Relaxed structures: Pm-3m HfRu(111) on I4/m Ga2Te5(100)

6 cells of HfRu(111) on 2 of Ga2Te5(100), with [1-21] along [010]; the film is strained by +1.7% and +0.5% in the plane and −0.7% along its normal. The learned potential PET-MAD placed the film on the substrate, for up to three pairs of terminations. DFT then relaxed up to 6 Å on each side of the interface, with the rest of the substrate held and the rest of the film rigid, and the same atoms of each slab alone.

The interface (24 Ga, 42 Hf, 42 Ru and 60 Te atoms), relaxed in r2SCAN+rVV10:
168
Lattice="0 8.0161 0 -13.7225 0 0 0 0 50.4" pbc="T T F"
Te -6.863 6.47 7.347
Te -0.002 6.47 7.347
Te -10.294 1.285 7.428
Te -3.433 1.285 7.428
Ga -12.055 7.83 8.753
Ga -8.532 7.83 8.755
Ga -5.193 7.83 8.753
Ga -1.67 7.83 8.755
Te -10.29 3.82 9.031
Te -3.429 3.82 9.031
Te -6.862 1.382 10.14
Te -0.001 1.382 10.14
Te -10.294 6.614 10.351
Te -3.432 6.614 10.351
Te -6.862 5.334 11.302
Te -0.001 5.334 11.302
Te -10.293 2.45 11.443
Te -3.432 2.45 11.443
Te -6.861 0 12.79
Te 0 0 12.79
Ga -12.007 4.008 12.79
Ga -8.577 4.008 12.79
Ga -5.146 4.008 12.79
Ga -1.715 4.008 12.79
Te -10.292 5.493 14.154
Te -3.431 5.493 14.154
Te -6.861 2.644 14.275
Te 0 2.644 14.275
Te -10.292 1.364 15.313
Te -3.431 1.364 15.313
Te -6.861 6.531 15.435
Te 0 6.531 15.435
Ga -12.007 0 16.798
Ga -8.577 0 16.798
Ga -5.146 0 16.798
Ga -1.715 0 16.798
Te -10.292 4.008 16.798
Te -3.431 4.008 16.798
Te -6.861 1.485 18.162
Te 0 1.485 18.162
Te -10.292 6.652 18.283
Te -3.431 6.652 18.283
Te -6.861 5.372 19.321
Te 0 5.372 19.321
Te -10.292 2.523 19.443
Te -3.431 2.523 19.443
Te -6.861 0 20.806
Te 0 0 20.806
Ga -12.007 4.008 20.806
Ga -8.577 4.008 20.806
Ga -5.146 4.008 20.806
Ga -1.715 4.008 20.806
Te -10.292 5.493 22.17
Te -3.431 5.493 22.17
Te -6.861 2.644 22.291
Te 0 2.644 22.291
Te -10.292 1.364 23.329
Te -3.431 1.364 23.329
Te -6.861 6.531 23.451
Te 0 6.531 23.451
Ga -12.007 0 24.814
Ga -8.577 0 24.814
Ga -5.146 0 24.814
Ga -1.715 0 24.814
Te -10.292 4.008 24.814
Te -3.431 4.008 24.814
Te -6.851 1.245 26.329
Te -0.013 1.304 26.266
Te -10.289 6.645 26.341
Te -3.436 6.646 26.284
Te -7.078 4.888 27.07
Te -13.516 5.033 27.07
Te -10.312 2.385 27.23
Te -3.384 2.834 27.567
Ga -9.101 4.263 28.661
Ga -12.196 3.512 28.846
Ga -5.273 4.244 28.773
Ga -1.549 4.296 28.762
Te -3.16 6.163 30.246
Te -5.462 1.81 30.334
Te -0.866 1.81 30.287
Te -12.328 6.243 30.261
Te -7.58 6.239 30.323
Te -9.926 1.724 30.404
Ru -9.91 4.646 31.104
Ru -5.414 4.713 31.265
Ru -0.878 4.673 31.262
Ru -12.268 0.69 31.393
Ru -7.682 0.672 31.436
Ru -3.138 0.665 31.406
Hf -12.263 3.379 31.862
Hf -3.136 3.349 31.999
Hf -7.694 3.376 31.989
Hf -9.989 7.256 32.072
Hf -5.384 7.323 32.126
Hf -0.86 7.311 32.069
Ru -12.269 5.972 33.049
Ru -9.988 2.022 33.075
Ru -5.411 2.018 33.092
Ru -0.834 2.014 33.053
Ru -7.7 5.975 33.083
Ru -3.132 5.995 33.095
Hf -10.002 4.637 33.941
Hf -0.831 4.639 33.939
Hf -12.277 0.683 33.955
Hf -7.708 0.672 33.99
Hf -3.116 0.677 33.976
Hf -5.409 4.645 33.979
Ru -12.27 3.338 34.859
Ru -7.709 3.339 34.862
Ru -3.122 3.333 34.861
Ru -9.995 7.328 34.857
Ru -5.418 7.334 34.881
Ru -0.829 7.335 34.862
Hf -9.997 1.997 35.812
Hf -5.413 1.994 35.814
Hf -0.833 1.998 35.802
Hf -12.277 5.996 35.799
Hf -7.71 5.993 35.808
Hf -3.118 5.998 35.802
Ru -12.276 0.657 36.716
Ru -7.702 0.657 36.716
Ru -3.128 0.657 36.716
Ru -9.989 4.665 36.716
Ru -5.415 4.665 36.716
Ru -0.841 4.665 36.716
Hf -12.276 3.329 37.639
Hf -7.702 3.329 37.639
Hf -3.128 3.329 37.639
Hf -9.989 7.337 37.639
Hf -5.415 7.337 37.639
Hf -0.841 7.337 37.639
Ru -9.988 1.998 38.577
Ru -5.414 1.998 38.577
Ru -0.84 1.998 38.577
Ru -12.275 6.006 38.577
Ru -7.701 6.006 38.577
Ru -3.127 6.006 38.577
Hf -12.275 0.665 39.516
Hf -7.701 0.665 39.516
Hf -3.127 0.665 39.516
Hf -9.988 4.673 39.516
Hf -5.414 4.673 39.516
Hf -0.84 4.673 39.516
Ru -12.275 3.339 40.438
Ru -7.701 3.339 40.438
Ru -3.127 3.339 40.438
Ru -9.988 7.347 40.438
Ru -5.414 7.347 40.438
Ru -0.84 7.347 40.438
Hf -9.988 2.007 41.412
Hf -5.413 2.007 41.412
Hf -0.839 2.007 41.412
Hf -12.275 6.015 41.412
Hf -7.701 6.015 41.412
Hf -3.126 6.015 41.412
Ru -12.273 0.671 42.16
Ru -7.699 0.671 42.16
Ru -3.125 0.671 42.16
Ru -9.986 4.68 42.16
Ru -5.412 4.68 42.16
Ru -0.838 4.68 42.16
Hf -12.274 3.357 43.067
Hf -7.7 3.357 43.067
Hf -3.126 3.357 43.067
Hf -9.987 7.365 43.067
Hf -5.413 7.365 43.067
Hf -0.839 7.365 43.067

The strained slab of Pm-3m HfRu(111) alone (42 Hf and 42 Ru atoms), relaxed in r2SCAN+rVV10:
84
Lattice="0 8.0161 0 -13.7225 0 0 0 0 25.6" pbc="T T F"
Ru -12.313 0.666 7.007
Ru -7.74 0.664 7.007
Ru -3.165 0.663 7.007
Ru -10.025 4.672 7.007
Ru -5.451 4.673 7.007
Ru -0.879 4.673 7.007
Hf -12.313 3.34 7.668
Hf -7.738 3.339 7.668
Hf -3.165 3.339 7.668
Hf -10.026 7.346 7.668
Hf -5.452 7.348 7.668
Hf -0.877 7.347 7.668
Ru -10.026 2.01 8.614
Ru -5.452 2.01 8.614
Ru -0.877 2.01 8.614
Ru -12.313 6.018 8.614
Ru -7.739 6.018 8.614
Ru -3.165 6.018 8.614
Hf -12.313 0.671 9.481
Hf -7.739 0.671 9.481
Hf -3.164 0.671 9.481
Hf -10.026 4.679 9.481
Hf -5.452 4.679 9.481
Hf -0.878 4.679 9.481
Ru -12.313 3.349 10.432
Ru -7.739 3.349 10.432
Ru -3.165 3.349 10.432
Ru -10.026 7.357 10.432
Ru -5.452 7.358 10.432
Ru -0.877 7.357 10.432
Hf -10.026 2.015 11.328
Hf -5.452 2.015 11.328
Hf -0.878 2.015 11.328
Hf -12.313 6.023 11.328
Hf -7.739 6.023 11.328
Hf -3.165 6.023 11.328
Ru -12.313 0.683 12.266
Ru -7.739 0.683 12.266
Ru -3.165 0.683 12.266
Ru -10.026 4.691 12.266
Ru -5.452 4.691 12.266
Ru -0.878 4.691 12.266
Hf -12.313 3.355 13.188
Hf -7.739 3.355 13.188
Hf -3.165 3.355 13.188
Hf -10.026 7.363 13.188
Hf -5.452 7.363 13.188
Hf -0.878 7.363 13.188
Ru -10.026 2.024 14.126
Ru -5.452 2.024 14.126
Ru -0.877 2.024 14.126
Ru -12.313 6.032 14.126
Ru -7.739 6.032 14.126
Ru -3.164 6.032 14.126
Hf -12.313 0.691 15.066
Hf -7.738 0.691 15.066
Hf -3.164 0.691 15.066
Hf -10.025 4.699 15.066
Hf -5.451 4.699 15.066
Hf -0.877 4.699 15.066
Ru -12.313 3.365 15.988
Ru -7.738 3.365 15.988
Ru -3.164 3.365 15.988
Ru -10.025 7.373 15.988
Ru -5.451 7.373 15.988
Ru -0.877 7.373 15.988
Hf -10.025 2.034 16.961
Hf -5.451 2.034 16.961
Hf -0.877 2.034 16.961
Hf -12.312 6.042 16.961
Hf -7.738 6.042 16.961
Hf -3.164 6.042 16.961
Ru -12.31 0.698 17.71
Ru -7.736 0.698 17.71
Ru -3.162 0.698 17.71
Ru -10.023 4.706 17.71
Ru -5.449 4.706 17.71
Ru -0.875 4.706 17.71
Hf -12.311 3.384 18.616
Hf -7.737 3.384 18.616
Hf -3.163 3.384 18.616
Hf -10.024 7.392 18.616
Hf -5.45 7.392 18.616
Hf -0.876 7.392 18.616

The interface (24 Ga, 42 Hf, 42 Ru and 60 Te atoms), relaxed in r2SCAN+rVV10:
168
Lattice="0 8.0161 0 -13.7225 0 0 0 0 50.4" pbc="T T F"
Te -6.863 6.47 6.995
Te -0.002 6.47 6.995
Te -10.294 1.285 7.076
Te -3.433 1.285 7.076
Ga -12.055 7.83 8.401
Ga -8.532 7.83 8.403
Ga -5.193 7.83 8.401
Ga -1.67 7.83 8.403
Te -10.29 3.82 8.68
Te -3.429 3.82 8.68
Te -6.862 1.382 9.788
Te -0.001 1.382 9.788
Te -10.294 6.614 10
Te -3.432 6.614 10
Te -6.862 5.334 10.95
Te -0.001 5.334 10.95
Te -10.293 2.45 11.091
Te -3.432 2.45 11.091
Te -6.861 0 12.438
Te 0 0 12.438
Ga -12.007 4.008 12.438
Ga -8.577 4.008 12.438
Ga -5.146 4.008 12.438
Ga -1.715 4.008 12.438
Te -10.292 5.493 13.802
Te -3.431 5.493 13.802
Te -6.861 2.644 13.923
Te 0 2.644 13.923
Te -10.292 1.364 14.961
Te -3.431 1.364 14.961
Te -6.861 6.531 15.083
Te 0 6.531 15.083
Ga -12.007 0 16.446
Ga -8.577 0 16.446
Ga -5.146 0 16.446
Ga -1.715 0 16.446
Te -10.292 4.008 16.446
Te -3.431 4.008 16.446
Te -6.861 1.485 17.81
Te 0 1.485 17.81
Te -10.292 6.652 17.931
Te -3.431 6.652 17.931
Te -6.861 5.372 18.969
Te 0 5.372 18.969
Te -10.292 2.523 19.091
Te -3.431 2.523 19.091
Te -6.861 0 20.454
Te 0 0 20.454
Ga -12.007 4.008 20.454
Ga -8.577 4.008 20.454
Ga -5.146 4.008 20.454
Ga -1.715 4.008 20.454
Te -10.292 5.493 21.818
Te -3.431 5.493 21.818
Te -6.861 2.644 21.939
Te 0 2.644 21.939
Te -10.292 1.364 22.977
Te -3.431 1.364 22.977
Te -6.861 6.531 23.099
Te 0 6.531 23.099
Ga -12.007 0 24.462
Ga -8.577 0 24.462
Ga -5.146 0 24.462
Ga -1.715 0 24.462
Te -10.292 4.008 24.462
Te -3.431 4.008 24.462
Te -0.015 1.673 25.609
Te -6.902 1.222 25.965
Te -3.385 6.635 25.958
Te -10.409 6.661 26.045
Te -3.466 2.453 27.044
Te -6.673 4.966 26.988
Te -10.347 2.648 27.062
Ga -11.485 4.886 27.867
Ga -1.027 2.166 28.088
Ga -8.452 3.893 28.421
Te -0.193 4.823 28.475
Ga -5.054 3.728 28.775
Te -9.858 5.943 29.921
Te -11.519 1.666 30.063
Te -7.503 2.049 30.094
Te -5.667 6.581 30.074
Te -1.082 7.834 30.267
Hf -0.39 2.646 30.773
Te -2.64 4.323 30.878
Hf -5.526 3.692 31.567
Hf -10.052 3.514 31.713
Hf -12.345 7.427 31.706
Hf -7.905 7.545 31.651
Hf -3.5 7.673 31.725
Ru -3.306 2.177 32.65
Ru -0.995 6.21 32.638
Ru -12.342 2.163 32.683
Ru -7.89 2.24 32.71
Ru -10.14 6.181 32.658
Ru -5.661 6.286 32.762
Hf -0.999 0.885 33.418
Hf -12.53 4.778 33.417
Hf -10.133 0.857 33.534
Hf -5.626 0.966 33.523
Hf -7.846 4.903 33.55
Hf -3.313 4.932 33.578
Ru -10.155 3.554 34.433
Ru -5.588 3.601 34.439
Ru -12.443 7.525 34.399
Ru -7.902 7.577 34.448
Ru -3.333 7.588 34.428
Ru -0.998 3.537 34.462
Hf -3.286 2.234 35.336
Hf -0.999 6.238 35.328
Hf -12.469 2.218 35.377
Hf -7.893 2.234 35.408
Hf -10.195 6.205 35.371
Hf -5.602 6.264 35.415
Ru -10.176 0.881 36.291
Ru -5.599 0.913 36.29
Ru -1.02 0.878 36.264
Ru -12.45 4.894 36.278
Ru -7.888 4.904 36.302
Ru -3.305 4.915 36.296
Hf -10.171 3.568 37.204
Hf -5.597 3.568 37.204
Hf -1.023 3.568 37.204
Hf -12.458 7.576 37.204
Hf -7.884 7.576 37.204
Hf -3.31 7.576 37.204
Ru -12.458 2.232 38.127
Ru -7.884 2.232 38.127
Ru -3.31 2.232 38.127
Ru -10.171 6.24 38.127
Ru -5.597 6.24 38.127
Ru -1.023 6.24 38.127
Hf -10.17 0.901 39.088
Hf -5.596 0.901 39.088
Hf -1.022 0.901 39.088
Hf -12.457 4.909 39.088
Hf -7.883 4.909 39.088
Hf -3.309 4.909 39.088
Ru -10.17 3.575 39.977
Ru -5.596 3.575 39.977
Ru -1.022 3.575 39.977
Ru -12.457 7.583 39.977
Ru -7.883 7.583 39.977
Ru -3.309 7.583 39.977
Hf -12.457 2.244 40.933
Hf -7.883 2.244 40.933
Hf -3.309 2.244 40.933
Hf -10.17 6.252 40.933
Hf -5.596 6.252 40.933
Hf -1.022 6.252 40.933
Ru -10.17 0.906 41.786
Ru -5.596 0.906 41.786
Ru -1.021 0.906 41.786
Ru -12.457 4.914 41.786
Ru -7.883 4.914 41.786
Ru -3.309 4.914 41.786
Hf -10.17 3.589 42.755
Hf -5.596 3.589 42.755
Hf -1.022 3.589 42.755
Hf -12.457 7.597 42.755
Hf -7.883 7.597 42.755
Hf -3.309 7.597 42.755
Ru -12.456 2.253 43.41
Ru -7.882 2.253 43.41
Ru -3.308 2.253 43.41
Ru -10.169 6.261 43.41
Ru -5.595 6.261 43.41
Ru -1.021 6.261 43.41

The strained slab of Pm-3m HfRu(111) alone (42 Hf and 42 Ru atoms), relaxed in r2SCAN+rVV10:
84
Lattice="0 8.0161 0 -13.7225 0 0 0 0 25.6" pbc="T T F"
Hf -10.168 3.542 7.012
Hf -5.594 3.541 7.012
Hf -1.018 3.54 7.012
Hf -12.455 7.549 7.012
Hf -7.881 7.549 7.012
Hf -3.306 7.549 7.011
Ru -12.454 2.22 7.905
Ru -7.88 2.22 7.905
Ru -3.306 2.22 7.905
Ru -10.167 6.228 7.905
Ru -5.593 6.228 7.905
Ru -1.019 6.228 7.905
Hf -10.168 0.886 8.661
Hf -5.593 0.886 8.661
Hf -1.02 0.886 8.662
Hf -12.455 4.895 8.661
Hf -7.881 4.894 8.661
Hf -3.306 4.894 8.661
Ru -10.168 3.562 9.624
Ru -5.594 3.562 9.624
Ru -1.019 3.562 9.624
Ru -12.455 7.57 9.624
Ru -7.881 7.57 9.624
Ru -3.307 7.57 9.624
Hf -12.455 2.227 10.562
Hf -7.881 2.227 10.562
Hf -3.307 2.227 10.562
Hf -10.168 6.236 10.562
Hf -5.594 6.235 10.562
Hf -1.02 6.235 10.562
Ru -10.168 0.894 11.493
Ru -5.594 0.894 11.493
Ru -1.02 0.894 11.493
Ru -12.455 4.902 11.493
Ru -7.881 4.902 11.493
Ru -3.307 4.902 11.493
Hf -10.168 3.568 12.407
Hf -5.594 3.568 12.407
Hf -1.02 3.568 12.407
Hf -12.455 7.576 12.407
Hf -7.881 7.576 12.407
Hf -3.307 7.576 12.407
Ru -12.455 2.232 13.329
Ru -7.881 2.232 13.329
Ru -3.307 2.232 13.329
Ru -10.168 6.24 13.329
Ru -5.594 6.24 13.329
Ru -1.02 6.24 13.329
Hf -10.167 0.901 14.29
Hf -5.593 0.901 14.29
Hf -1.019 0.901 14.29
Hf -12.454 4.91 14.29
Hf -7.88 4.91 14.29
Hf -3.306 4.91 14.29
Ru -10.167 3.575 15.179
Ru -5.593 3.575 15.179
Ru -1.019 3.575 15.179
Ru -12.454 7.583 15.179
Ru -7.88 7.583 15.179
Ru -3.306 7.583 15.179
Hf -12.454 2.244 16.136
Hf -7.88 2.244 16.136
Hf -3.305 2.244 16.136
Hf -10.167 6.252 16.136
Hf -5.593 6.252 16.136
Hf -1.018 6.252 16.136
Ru -10.167 0.907 16.988
Ru -5.592 0.907 16.988
Ru -1.018 0.907 16.988
Ru -12.454 4.915 16.988
Ru -7.879 4.915 16.988
Ru -3.305 4.915 16.988
Hf -10.167 3.589 17.958
Hf -5.593 3.589 17.958
Hf -1.018 3.589 17.958
Hf -12.454 7.597 17.958
Hf -7.88 7.597 17.958
Hf -3.305 7.597 17.958
Ru -12.453 2.253 18.613
Ru -7.879 2.253 18.613
Ru -3.305 2.253 18.613
Ru -10.166 6.261 18.613
Ru -5.592 6.261 18.613
Ru -1.018 6.261 18.613
